Relaxed structures from a DFT study of the aqueous cleavage of the Si-O bond of SiF3-OSi(OH)2F (a cluster model of SiO2) by water; 3 further explicit waters

They can include metastable forms and fragments. Learned potentials proposed many of the starting structures.

The reactants' complex (4 F, 10 H, 7 O and 2 Si atoms, singlet), relaxed in B3LYP-D4 in a continuum of water:
23
pbc="F F F"
O 0.127 0.395 -2.255
Si -1.129 1.086 -1.522
O -2.249 0.108 -0.909
F -1.877 1.948 -2.644
O -0.626 2.159 -0.395
Si 0.274 2.923 0.652
F 0.226 4.48 0.315
F 1.814 2.557 0.601
F -0.251 2.831 2.142
O -1.437 -1.594 0.945
O 0.616 0.157 1.503
O 0.207 -3.16 -0.521
O 1.796 -0.901 -0.659
H 0.811 -0.097 -1.715
H -2.002 -0.555 -0.2
H -2.084 -2.064 1.492
H -0.154 -0.456 1.53
H 1.537 -0.499 0.213
H 1.009 0.125 2.387
H 0.635 -3.902 -0.067
H -0.902 -2.286 0.471
H 2.753 -0.782 -0.751
H 0.907 -2.473 -0.612

The products' complex (4 F, 10 H, 7 O and 2 Si atoms, singlet), relaxed in B3LYP-D4 in a continuum of water:
23
pbc="F F F"
O -3.281 -1.978 -1.454
Si -2.273 -0.833 -0.9
O -1.645 0.024 -2.123
F -3.25 0.081 -0.008
O -1.126 -1.367 0.122
Si 2.16 0.227 -0.886
F 3.643 -0.515 -0.54
F 2.731 0.713 -2.338
F 0.678 1.002 -1.229
O 0.337 2.053 1.817
O 1.338 -1.227 -0.783
O 2.317 1.257 0.435
O -0.792 -0.051 2.497
H -2.947 -2.664 -2.053
H -0.787 0.469 -1.945
H -0.255 2.589 1.259
H -0.177 -1.37 -0.205
H 1.889 -1.997 -0.575
H -1.656 0.101 2.913
H 1.143 1.767 1.238
H -0.187 1.167 2.108
H -0.973 -0.576 1.677
H 3.114 1.126 0.973

An intermediate (4 F, 10 H, 7 O and 2 Si atoms, singlet), relaxed in B3LYP-D4 in a continuum of water:
23
pbc="F F F"
O -0.787 -2.196 0.368
Si 0.652 -1.916 -0.306
O 0.393 -1.448 -1.855
F 1.426 -3.324 -0.345
O 1.571 -0.891 0.509
Si 2.001 0.687 0.78
F 0.971 0.78 2.149
F 3.269 0.936 1.781
F 3.063 0.715 -0.542
O -1.572 -0.09 1.888
O -1.712 0.31 -2.253
O -1.489 1.61 -0.087
O 1.087 1.926 0.094
H -1.17 -1.504 0.964
H 1.147 -1.229 -2.426
H -2.216 -0.105 2.613
H -0.713 0.199 2.269
H -1.001 -0.371 -2.204
H -2.544 -0.184 -2.322
H -1.624 1.078 -0.972
H -0.493 1.808 -0.017
H -1.681 0.977 0.679
H 1.424 2.23 -0.763

An intermediate (4 F, 10 H, 7 O and 2 Si atoms, singlet), relaxed in B3LYP-D4 in a continuum of water:
23
pbc="F F F"
O 0.63 -2.015 -1.691
Si 0.661 -0.403 -1.78
O 1.935 0.212 -0.99
F 0.84 -0.087 -3.348
O -0.73 0.28 -1.333
Si -1.846 0.907 -0.324
F -3.128 0.708 -1.367
F -2.537 -0.091 0.759
F -2.035 2.522 -0.352
O 1.527 2.632 0.236
O 0.391 -0.86 2.135
O -0.482 -2.965 0.579
O -0.609 1.234 1.027
H 0.244 -2.431 -0.878
H 1.879 1.116 -0.599
H 2.158 2.909 0.921
H 1.382 3.415 -0.319
H 1.356 -0.844 2.041
H 0.095 -1.649 1.62
H -0.221 -3.857 0.862
H -1.451 -2.989 0.52
H 0.146 1.846 0.799
H -0.205 0.41 1.483

An intermediate (4 F, 10 H, 7 O and 2 Si atoms, singlet), relaxed in B3LYP-D4 in a continuum of water:
23
pbc="F F F"
O 3.218 1.213 -0.371
Si 1.811 0.756 0.275
O 1.961 -0.511 1.26
F 1.316 2.049 1.085
O 0.603 0.486 -0.823
Si 0.5 -0.917 -2.183
F -0.103 0.262 -3.117
F 2.115 -0.982 -1.983
F 0.529 -2 -3.434
O -2.2 0.675 1.997
O -1.529 1.675 -0.439
O -0.48 -1.802 -1.24
O -0.55 -1.446 1.457
H 3.71 0.594 -0.932
H 1.104 -0.966 1.477
H -2.199 1.43 -1.097
H -3.134 0.461 2.157
H -0.796 -2.242 1.952
H -1.866 1.345 0.434
H -0.329 1.011 -0.685
H -0.572 -1.604 -0.276
H -1.941 1.249 2.737
H -1.169 -0.733 1.749
